Relaxed structures from a DFT study of CH2CH(C)O adsorbed on Mo(321)

They can include metastable forms and reference structures, such as a clean host or a free molecule. Learned potentials proposed many of the starting structures, and made any amorphous part.

A slab (C3H3Mo66O), relaxed in rev-vdW-DF2 with the first 30 atoms held:
73
Lattice="9.9571 0 0 -1.9914 11.1768 0 0 0 25" pbc="T T F"
Mo 0 0 6
Mo 7.966 1.863 6
Mo 5.974 3.726 6
Mo 3.983 5.588 6
Mo 1.991 7.451 6
Mo 0 9.314 6
Mo 2.987 0.532 6.841
Mo 0.996 2.395 6.841
Mo 8.961 4.258 6.841
Mo 6.97 6.121 6.841
Mo 4.978 7.983 6.841
Mo 2.987 9.846 6.841
Mo 5.974 1.065 7.683
Mo 3.983 2.927 7.683
Mo 1.991 4.79 7.683
Mo 0 6.653 7.683
Mo 7.966 8.516 7.683
Mo 5.974 10.379 7.683
Mo 8.961 1.597 8.525
Mo 6.97 3.46 8.525
Mo 4.978 5.322 8.525
Mo 2.987 7.185 8.525
Mo 0.996 9.048 8.525
Mo -0.996 10.911 8.525
Mo 3.983 0.266 9.366
Mo 1.991 2.129 9.366
Mo 0 3.992 9.366
Mo 7.966 5.854 9.366
Mo 5.974 7.717 9.366
Mo 3.983 9.58 9.366
Mo 6.99 0.783 10.203
Mo 4.984 2.661 10.209
Mo 2.991 4.531 10.186
Mo 1.013 6.387 10.223
Mo -0.977 8.253 10.214
Mo 6.988 10.104 10.223
Mo 0.028 1.308 11.06
Mo 8.004 3.179 11.072
Mo 6.011 5.029 11.069
Mo 4.019 6.888 11.085
Mo 2.029 8.758 11.08
Mo 0.037 10.621 11.067
Mo 2.974 1.871 11.859
Mo 1.015 3.733 11.879
Mo -0.946 5.598 11.885
Mo 7.004 7.41 11.927
Mo 5.002 9.294 11.931
Mo 3.024 11.149 11.907
Mo 5.998 2.345 12.7
Mo 7.972 0.519 12.782
Mo 3.952 4.24 12.775
Mo 2.011 6.093 12.784
Mo 0.018 7.974 12.778
Mo 7.981 9.822 12.761
Mo 0.993 1.113 13.456
Mo 8.975 2.961 13.468
Mo 4.938 6.701 13.524
Mo 2.965 8.559 13.5
Mo 0.979 10.422 13.49
Mo 6.903 4.751 13.552
Mo -0.036 5.287 14.216
Mo 7.921 7.139 14.233
Mo 5.948 9.023 14.23
Mo 3.962 1.569 14.262
Mo 3.944 10.994 14.302
Mo 1.965 3.464 14.374
C 5.261 3.713 14.389
O 3.371 2.95 15.775
C 4.89 3.162 15.754
C 5.457 1.716 15.946
H 6.561 1.752 15.884
H 5.094 3.841 16.6
H 5.128 1.309 16.913

A slab (C3H3Mo66O), relaxed in rev-vdW-DF2 with the first 30 atoms held:
73
Lattice="9.9571 0 0 -1.9914 11.1768 0 0 0 25" pbc="T T F"
Mo 0 0 6
Mo 7.966 1.863 6
Mo 5.974 3.726 6
Mo 3.983 5.588 6
Mo 1.991 7.451 6
Mo 0 9.314 6
Mo 2.987 0.532 6.841
Mo 0.996 2.395 6.841
Mo 8.961 4.258 6.841
Mo 6.97 6.121 6.841
Mo 4.978 7.983 6.841
Mo 2.987 9.846 6.841
Mo 5.974 1.065 7.683
Mo 3.983 2.927 7.683
Mo 1.991 4.79 7.683
Mo 0 6.653 7.683
Mo 7.966 8.516 7.683
Mo 5.974 10.379 7.683
Mo 8.961 1.597 8.525
Mo 6.97 3.46 8.525
Mo 4.978 5.322 8.525
Mo 2.987 7.185 8.525
Mo 0.996 9.048 8.525
Mo -0.996 10.911 8.525
Mo 3.983 0.266 9.366
Mo 1.991 2.129 9.366
Mo 0 3.992 9.366
Mo 7.966 5.854 9.366
Mo 5.974 7.717 9.366
Mo 3.983 9.58 9.366
Mo 6.985 0.793 10.219
Mo 4.987 2.659 10.198
Mo 2.997 4.521 10.22
Mo 1.015 6.388 10.214
Mo -0.972 8.242 10.216
Mo 6.998 10.093 10.208
Mo 0.039 1.315 11.063
Mo 7.997 3.182 11.082
Mo 5.999 5.037 11.061
Mo 4.021 6.894 11.062
Mo 2.033 8.763 11.081
Mo 0.046 10.62 11.072
Mo 5.014 0.004 11.925
Mo 2.997 1.863 11.868
Mo 1.039 3.725 11.89
Mo -0.955 5.559 11.915
Mo 7.009 7.406 11.911
Mo 5.016 9.28 11.912
Mo 5.969 2.414 12.698
Mo 8.047 0.448 12.762
Mo 3.986 4.238 12.752
Mo 2.003 6.134 12.787
Mo 0.028 7.965 12.763
Mo 8.001 9.812 12.787
Mo 1.008 1.087 13.464
Mo 8.885 2.913 13.526
Mo 4.945 6.648 13.479
Mo 2.956 8.554 13.486
Mo 1.004 10.426 13.495
Mo 6.872 4.817 13.678
Mo 1.965 3.41 14.222
Mo -0.033 5.286 14.223
Mo 7.953 7.134 14.222
Mo 5.927 9.009 14.228
Mo 3.882 1.624 14.327
C 7.294 1.728 14.307
Mo 4.05 11.025 14.271
C 6.642 2.17 15.605
C 6.371 3.686 15.581
O 5.395 1.35 15.697
H 5.312 3.869 15.833
H 6.979 4.181 16.36
H 7.237 1.869 16.488

A slab (C3H3Mo66O), relaxed in rev-vdW-DF2 with the first 30 atoms held:
73
Lattice="9.9571 0 0 -1.9914 11.1768 0 0 0 25" pbc="T T F"
Mo 0 0 6
Mo 7.966 1.863 6
Mo 5.974 3.726 6
Mo 3.983 5.588 6
Mo 1.991 7.451 6
Mo 0 9.314 6
Mo 2.987 0.532 6.841
Mo 0.996 2.395 6.841
Mo 8.961 4.258 6.841
Mo 6.97 6.121 6.841
Mo 4.978 7.983 6.841
Mo 2.987 9.846 6.841
Mo 5.974 1.065 7.683
Mo 3.983 2.927 7.683
Mo 1.991 4.79 7.683
Mo 0 6.653 7.683
Mo 7.966 8.516 7.683
Mo 5.974 10.379 7.683
Mo 8.961 1.597 8.525
Mo 6.97 3.46 8.525
Mo 4.978 5.322 8.525
Mo 2.987 7.185 8.525
Mo 0.996 9.048 8.525
Mo -0.996 10.911 8.525
Mo 3.983 0.266 9.366
Mo 1.991 2.129 9.366
Mo 0 3.992 9.366
Mo 7.966 5.854 9.366
Mo 5.974 7.717 9.366
Mo 3.983 9.58 9.366
Mo 6.99 0.793 10.211
Mo 5.006 2.646 10.198
Mo 2.993 4.527 10.238
Mo 1.013 6.371 10.21
Mo -0.98 8.244 10.232
Mo 6.988 10.108 10.212
Mo 0.039 1.312 11.072
Mo 8.015 3.171 11.068
Mo 6.01 5.042 11.064
Mo 4.01 6.891 11.095
Mo 2.02 8.756 11.066
Mo 0.034 10.626 11.056
Mo 3.025 1.826 11.891
Mo 1.034 3.737 11.936
Mo -0.977 5.589 11.881
Mo 7.003 7.447 11.888
Mo 5.016 9.278 11.913
Mo 3.029 11.157 11.899
Mo -0.038 7.986 12.74
Mo 7.993 0.507 12.756
Mo 6.018 2.367 12.775
Mo 4.066 4.156 12.76
Mo 7.968 9.856 12.791
Mo 1.991 6.186 12.85
Mo 0.957 1.095 13.486
Mo 8.966 2.967 13.493
Mo 6.991 4.799 13.462
Mo 4.917 6.612 13.544
Mo 2.901 8.609 13.541
Mo 0.934 10.422 13.482
Mo 3.948 1.536 14.227
Mo 7.906 7.149 14.218
Mo 5.927 9.003 14.227
Mo 3.978 10.895 14.221
Mo 2.076 3.495 14.267
Mo -0.117 5.325 14.334
C 3.394 5.343 14.376
C 1.948 7.095 15.067
H 0.97 7.311 15.543
H 2.63 7.924 15.465
C 2.544 5.773 15.564
O 1.417 4.838 15.733
H 3.078 5.799 16.533

A slab (C3H3Mo66O), relaxed in rev-vdW-DF2 with the first 30 atoms held:
73
Lattice="9.9571 0 0 -1.9914 11.1768 0 0 0 25" pbc="T T F"
Mo 0 0 6
Mo 7.966 1.863 6
Mo 5.974 3.726 6
Mo 3.983 5.588 6
Mo 1.991 7.451 6
Mo 0 9.314 6
Mo 2.987 0.532 6.841
Mo 0.996 2.395 6.841
Mo 8.961 4.258 6.841
Mo 6.97 6.121 6.841
Mo 4.978 7.983 6.841
Mo 2.987 9.846 6.841
Mo 5.974 1.065 7.683
Mo 3.983 2.927 7.683
Mo 1.991 4.79 7.683
Mo 0 6.653 7.683
Mo 7.966 8.516 7.683
Mo 5.974 10.379 7.683
Mo 8.961 1.597 8.525
Mo 6.97 3.46 8.525
Mo 4.978 5.322 8.525
Mo 2.987 7.185 8.525
Mo 0.996 9.048 8.525
Mo -0.996 10.911 8.525
Mo 3.983 0.266 9.366
Mo 1.991 2.129 9.366
Mo 0 3.992 9.366
Mo 7.966 5.854 9.366
Mo 5.974 7.717 9.366
Mo 3.983 9.58 9.366
Mo 6.979 0.792 10.211
Mo 4.997 2.652 10.217
Mo 3.004 4.519 10.193
Mo 1.014 6.386 10.22
Mo -0.977 8.255 10.206
Mo 6.983 10.11 10.211
Mo 0.031 1.309 11.056
Mo 7.994 3.172 11.068
Mo 6.015 5.029 11.075
Mo 4.017 6.889 11.078
Mo 2.035 8.757 11.077
Mo 0.041 10.624 11.08
Mo 3.011 1.844 11.895
Mo 1.012 3.718 11.862
Mo -0.928 5.592 11.87
Mo 7.003 7.429 11.914
Mo 5.008 9.283 11.911
Mo 3.017 11.159 11.936
Mo 3.993 4.253 12.742
Mo 7.989 0.515 12.767
Mo 6.033 2.326 12.826
Mo 2.019 6.107 12.76
Mo 0.018 7.979 12.769
Mo 7.981 9.831 12.753
Mo 0.949 1.086 13.49
Mo 8.967 2.962 13.459
Mo 6.993 4.816 13.509
Mo 2.981 8.523 13.502
Mo 0.947 10.416 13.505
Mo 4.958 6.655 13.605
Mo -0.004 5.296 14.199
Mo 7.964 7.188 14.214
Mo 5.959 9.043 14.232
Mo 3.969 10.85 14.245
Mo 3.833 1.632 14.279
Mo 1.935 3.41 14.281
C 5.171 4.705 14.497
O 5.63 2.368 14.994
C 5.07 3.663 15.577
C 3.621 3.282 15.913
H 3.038 4.221 16.091
H 5.698 3.876 16.462
H 3.543 2.689 16.842

A slab (C3H3Mo66O), relaxed in rev-vdW-DF2 with the first 30 atoms held:
73
Lattice="9.9571 0 0 -1.9914 11.1768 0 0 0 25" pbc="T T F"
Mo 0 0 6
Mo 7.966 1.863 6
Mo 5.974 3.726 6
Mo 3.983 5.588 6
Mo 1.991 7.451 6
Mo 0 9.314 6
Mo 2.987 0.532 6.841
Mo 0.996 2.395 6.841
Mo 8.961 4.258 6.841
Mo 6.97 6.121 6.841
Mo 4.978 7.983 6.841
Mo 2.987 9.846 6.841
Mo 5.974 1.065 7.683
Mo 3.983 2.927 7.683
Mo 1.991 4.79 7.683
Mo 0 6.653 7.683
Mo 7.966 8.516 7.683
Mo 5.974 10.379 7.683
Mo 8.961 1.597 8.525
Mo 6.97 3.46 8.525
Mo 4.978 5.322 8.525
Mo 2.987 7.185 8.525
Mo 0.996 9.048 8.525
Mo -0.996 10.911 8.525
Mo 3.983 0.266 9.366
Mo 1.991 2.129 9.366
Mo 0 3.992 9.366
Mo 7.966 5.854 9.366
Mo 5.974 7.717 9.366
Mo 3.983 9.58 9.366
Mo 6.991 0.799 10.211
Mo 4.993 2.649 10.206
Mo 2.997 4.514 10.186
Mo 1.004 6.383 10.218
Mo -0.98 8.245 10.214
Mo 6.989 10.106 10.213
Mo 0.053 1.307 11.068
Mo 8.002 3.181 11.085
Mo 6.015 5.025 11.087
Mo 4.004 6.902 11.061
Mo 2.027 8.761 11.063
Mo 0.04 10.625 11.074
Mo 3.035 1.842 11.918
Mo 1.025 3.718 11.873
Mo -0.962 5.572 11.911
Mo 6.999 7.412 11.922
Mo 5.025 9.309 11.895
Mo 3.035 11.143 11.891
Mo 3.976 4.279 12.699
Mo 1.981 6.105 12.749
Mo 8.011 0.526 12.771
Mo 6.028 2.348 12.834
Mo 0.008 7.979 12.777
Mo 7.999 9.831 12.757
Mo 1.026 1.099 13.495
Mo 9.037 2.932 13.454
Mo 2.951 8.549 13.493
Mo 0.969 10.404 13.496
Mo 6.885 4.774 13.631
Mo 4.916 6.756 13.566
Mo 0.003 5.286 14.218
Mo 7.936 7.183 14.216
Mo 5.98 9.066 14.233
Mo 3.957 10.838 14.225
Mo 4.034 1.565 14.27
Mo 1.995 3.484 14.296
C 4.879 4.949 14.494
C 6.049 3.032 15.141
H 7.019 3.635 15.341
O 3.624 3.115 15.617
C 4.868 3.917 15.581
H 6.288 2.206 15.84
H 4.98 4.338 16.598
